Relaxed crystal structures

TlSrF5 (C2/c), relaxed in r2SCAN+rVV10:
{"group": "C2/c", "cell": {"a": 4.309, "b": 15.51, "c": 5.529, "beta": 92.41}, "sites": [["Tl", "4e", 0, 0.077, 0.25], ["Sr", "4e", 0, 0.325, 0.25], ["F", "4e", 0, 0.6293, 0.25], ["F", "8f", 0.0079, 0.1897, -0.0026], ["F", "8f", 0.2419, 0.037, 0.6043]]}

TlSbF8 (P-1), relaxed in r2SCAN+rVV10:
{"group": "P-1", "cell": {"a": 5.256, "b": 6.7, "c": 5.546, "alpha": 135.3, "beta": 101.23, "gamma": 85.03}, "sites": [["Sb", "1a", 0, 0, 0], ["Tl", "1e", 0.5, 0.5, 0], ["F", "2i", 0.1557, 0.2426, -0.0026], ["F", "2i", -0.3071, 0.1974, 0.0938], ["F", "2i", 0.1317, 0.2601, 0.4865], ["F", "2i", 0.3336, 0.7906, 0.3976]]}

TlSbF8 (P21), relaxed in r2SCAN+rVV10:
{"group": "P2_1", "cell": {"a": 5.355, "b": 5.782, "c": 11.152, "beta": 79.35}, "sites": [["Tl", "2a", 0.7442, 0, 0.0401], ["Sb", "2a", 0.1405, 0.2048, 0.3024], ["F", "2a", 0.1039, 0.1644, 0.9568], ["F", "2a", 0.5966, 0.3111, 0.9838], ["F", "2a", -0.0166, 0.0172, 0.1907], ["F", "2a", 0.4627, 0.0738, 0.2172], ["F", "2a", 0.1963, 0.4294, 0.1711], ["F", "2a", 0.3133, 0.3949, 0.3926], ["F", "2a", -0.1781, 0.3322, 0.3566], ["F", "2a", 0.11, -0.0483, 0.4061]]}

TlBiF8 (P21), relaxed in r2SCAN+rVV10:
{"group": "P2_1", "cell": {"a": 5.456, "b": 5.718, "c": 11.3, "beta": 79.53}, "sites": [["Tl", "2a", 0.7433, 0, 0.0403], ["Bi", "2a", 0.1389, 0.2043, 0.306], ["F", "2a", 0.1005, 0.1617, 0.9623], ["F", "2a", 0.5919, 0.3126, 0.9854], ["F", "2a", -0.0244, 0.0036, 0.1897], ["F", "2a", 0.4736, 0.0673, 0.2162], ["F", "2a", 0.1998, 0.4432, 0.169], ["F", "2a", 0.3151, 0.409, 0.4018], ["F", "2a", -0.194, 0.3402, 0.3574], ["F", "2a", 0.1133, -0.0728, 0.4105]]}

TlBiF8 (P1), relaxed in r2SCAN+rVV10:
{"group": "P1", "cell": {"a": 5.448, "b": 5.759, "c": 11.208, "alpha": 95.27, "beta": 77.91, "gamma": 90.06}, "sites": [["Tl", "1a", 0.742, 0.507, 0.039], ["Tl", "1a", 0.2582, 0.9918, 0.9615], ["Bi", "1a", 0.1202, 0.7536, 0.3117], ["Bi", "1a", 0.8781, 0.1449, 0.6886], ["F", "1a", 0.7821, 0.8945, 0.3671], ["F", "1a", 0.9648, 0.5351, 0.1921], ["F", "1a", 0.1782, 0.9684, 0.1725], ["F", "1a", 0.1095, 0.4899, 0.4116], ["F", "1a", 0.4651, 0.6145, 0.217], ["F", "1a", 0.2876, 0.9855, 0.4055], ["F", "1a", 0.1036, 0.6545, 0.9592], ["F", "1a", 0.8966, 0.1705, 0.0372], ["F", "1a", 0.4068, 0.3134, 0.0162], ["F", "1a", 0.5938, 0.8094, 0.9846], ["F", "1a", 0.707, 0.3117, 0.584], ["F", "1a", 0.5384, 0.0265, 0.7812], ["F", "1a", 0.9136, 0.8405, 0.5892], ["F", "1a", 0.8044, 0.4124, 0.8253], ["F", "1a", 0.0381, 0.9751, 0.8082], ["F", "1a", 0.2101, 0.277, 0.6333]]}

LiTlF4 (I41/a), relaxed in r2SCAN+rVV10:
{"group": "I4_1/a", "origin": 1, "cell": {"a": 5.121, "c": 10.611}, "sites": [["Li", "4a", 0, 0, 0], ["Tl", "4b", 0, 0, 0.5], ["F", "16f", 0.2749, 0.1677, 0.0822]]}

Tl(AsF6)F2 (P1), relaxed in r2SCAN+rVV10:
{"group": "P1", "cell": {"a": 5.197, "b": 5.832, "c": 10.815, "alpha": 94.97, "beta": 79.22, "gamma": 89.97}, "sites": [["Tl", "1a", 0.742, 0.507, 0.041], ["Tl", "1a", 0.2508, 0.9939, 0.9596], ["As", "1a", 0.1415, 0.7577, 0.3016], ["As", "1a", 0.8505, 0.1572, 0.698], ["F", "1a", 0.8448, 0.8885, 0.351], ["F", "1a", 0.9963, 0.5658, 0.1937], ["F", "1a", 0.2045, 0.9432, 0.1759], ["F", "1a", 0.0981, 0.5529, 0.4045], ["F", "1a", 0.4498, 0.6164, 0.2257], ["F", "1a", 0.3054, 0.9401, 0.3877], ["F", "1a", 0.1068, 0.6573, 0.9466], ["F", "1a", 0.8857, 0.1752, 0.0548], ["F", "1a", 0.3919, 0.3151, 0.019], ["F", "1a", 0.6028, 0.8072, 0.9798], ["F", "1a", 0.688, 0.3044, 0.6082], ["F", "1a", 0.5394, 0.0504, 0.7779], ["F", "1a", 0.8839, 0.9088, 0.603], ["F", "1a", 0.7971, 0.3897, 0.8193], ["F", "1a", -0.004, 1.0067, 0.8087], ["F", "1a", 0.1488, 0.2607, 0.6406]]}

Tl(BF4)F2 (P21), relaxed in r2SCAN+rVV10:
{"group": "P2_1", "cell": {"a": 5.127, "b": 5.908, "c": 6.536, "beta": 93.42}, "sites": [["Tl", "2a", 0.7612, 0, 0.0896], ["B", "2a", 0.282, 0.222, 0.4032], ["F", "2a", 0.0765, 0.1724, 0.9596], ["F", "2a", 0.5908, 0.3139, 0.9699], ["F", "2a", 0.1029, 0.0467, 0.3454], ["F", "2a", 0.5384, 0.156, 0.3542], ["F", "2a", 0.2166, 0.4199, 0.2995], ["F", "2a", 0.2841, 0.2444, 0.6142]]}

Tl(BF4)F2 (Pnma), relaxed in r2SCAN+rVV10:
{"group": "Pnma", "cell": {"a": 10.861, "b": 5.747, "c": 6.456}, "sites": [["Tl", "4c", 0.0551, 0.25, 0.1226], ["B", "4c", 0.8652, 0.25, 0.5668], ["F", "8d", 0.0917, 0.006, 0.8711], ["F", "8d", 0.851, 0.0515, 0.693], ["F", "4c", 0.9824, 0.25, 0.4776], ["F", "4c", 0.7747, 0.25, 0.4148]]}

Tl(BF4)F2 (P21/c), relaxed in r2SCAN+rVV10:
{"group": "P2_1/c", "cell": {"a": 5.137, "b": 5.844, "c": 13.181, "beta": 93.88}, "sites": [["Tl", "4e", 0.263, 0.5128, 0.7951], ["B", "4e", 0.7929, 0.7376, 0.9493], ["F", "4e", 0.5746, 0.6844, 0.7259], ["F", "4e", 0.0902, 0.8261, 0.735], ["F", "4e", 0.614, 0.5625, 0.9166], ["F", "4e", 0.0508, 0.6647, 0.9289], ["F", "4e", 0.7374, 0.9377, 0.8961], ["F", "4e", 0.783, 0.7681, 0.0526]]}
